Relaxed surfaces of NaN10Zr2Sc7 (R3m)

Miller indices refer to the conventional cell with roughly a = 3.2 Å, c = 79.0 Å. A slab's termination, or an adsorbate's site, needn't be the most stable one. Unless it was free, the lattice is the bulk crystal's, which may come from another functional.

A (0001) slab (20 N, 2 Na, 14 Sc and 4 Zr atoms), relaxed in LDA with the first 28 atoms held:
40
Lattice="3.1603 0 0 0 5.4738 0 0 0 41.255" pbc="T T F"
N 0 0 11.714
N 1.58 2.737 11.714
Sc 1.58 0.912 13.063
Sc 0 3.649 13.063
N 0 1.825 14.321
N 1.58 4.562 14.321
Sc 0 0 15.606
Sc 1.58 2.737 15.606
N 1.58 0.912 16.87
N 0 3.649 16.87
Sc 0 1.825 18.151
Sc 1.58 4.562 18.151
N 0 0 19.416
N 1.58 2.737 19.416
Sc 1.58 0.912 20.695
Sc 0 3.649 20.695
N 0 1.825 21.962
N 1.58 4.562 21.962
Sc 0 0 23.239
Sc 1.58 2.737 23.239
N 1.58 0.912 24.508
N 0 3.649 24.508
Sc 0 1.825 25.784
Sc 1.58 4.562 25.784
N 0 0 27.053
N 1.58 2.737 27.053
Sc 1.58 0.912 28.33
Sc 0 3.649 28.33
Na 0 0.034 7.772
N 1.58 4.581 9.193
N 0 1.797 9.256
Zr 1.58 0.919 10.249
Zr 0 3.625 10.171
N 0 1.819 29.571
N 1.58 4.568 29.6
Zr 1.58 2.746 30.979
Zr 0 5.453 31.063
N 0 3.621 31.985
N 1.58 0.937 32.053
Na 0 1.864 33.469

A (0001) slab (10 N, 1 Na, 7 Sc and 2 Zr atoms), relaxed in LDA with the first 12 atoms held:
20
Lattice="3.1603 0 0 -1.5802 2.7369 0 0 0 39.5373" pbc="T T F"
N 0 0 12.603
Sc 1.58 0.912 13.888
N 0 1.825 15.152
Sc 0 0 16.433
N 1.58 0.912 17.699
Sc 0 1.825 18.977
N 0 0 20.244
Sc 1.58 0.912 21.522
N 0 1.825 22.79
Sc 0 0 24.066
N 1.58 0.912 25.335
Sc 0 1.825 26.613
N 0 0 7.588
Zr 0 1.825 8.427
N 1.58 0.912 10.042
Sc 0 1.825 11.317
N 0 0 27.919
Zr 1.58 0.912 29.292
N 0 1.825 30.368
Na 0 0 31.917
